Relaxed crystal structures

HfPtSi (Pnma), relaxed in r2SCAN:
{"group": "Pnma", "cell": {"a": 6.565, "b": 3.887, "c": 7.524}, "sites": [["Hf", "4c", 0.0251, 0.25, 0.177], ["Pt", "4c", 0.145, 0.25, 0.5656], ["Si", "4c", 0.2611, 0.25, 0.8776]]}

HfIrGe (Pnma), relaxed in PBEsol:
{"group": "Pnma", "cell": {"a": 6.468, "b": 4.008, "c": 7.499}, "sites": [["Hf", "4c", 0.0226, 0.25, 0.1862], ["Ir", "4c", 0.1533, 0.25, 0.5634], ["Ge", "4c", 0.2672, 0.25, 0.8804]]}

Hf2OsRh (Fm-3m), relaxed in r2SCAN:
{"group": "Fm-3m", "cell": {"a": 6.497}, "sites": [["Hf", "8c", 0.25, 0.25, 0.25], ["Os", "4a", 0, 0, 0], ["Rh", "4b", 0.5, 0.5, 0.5]]}

TaReSi (Ima2), relaxed in r2SCAN:
{"group": "Ima2", "cell": {"a": 6.974, "b": 11.509, "c": 6.672}, "sites": [["Ta", "4b", 0.25, 0.0031, 0], ["Ta", "4b", 0.25, 0.2142, 0.3782], ["Ta", "4b", 0.25, 0.6957, 0.8835], ["Re", "4a", 0, 0, 0.3376], ["Re", "8c", 0.0334, 0.6269, 0.2151], ["Si", "4b", 0.25, 0.0259, 0.6013], ["Si", "8c", 0.0045, 0.6677, 0.5863]]}

Hf2TcOs (Fm-3m), relaxed in r2SCAN:
{"group": "Fm-3m", "cell": {"a": 6.488}, "sites": [["Hf", "8c", 0.25, 0.25, 0.25], ["Tc", "4a", 0, 0, 0], ["Os", "4b", 0.5, 0.5, 0.5]]}

Hf2ReOs (Fm-3m), relaxed in r2SCAN:
{"group": "Fm-3m", "cell": {"a": 6.503}, "sites": [["Hf", "8c", 0.25, 0.25, 0.25], ["Re", "4a", 0, 0, 0], ["Os", "4b", 0.5, 0.5, 0.5]]}
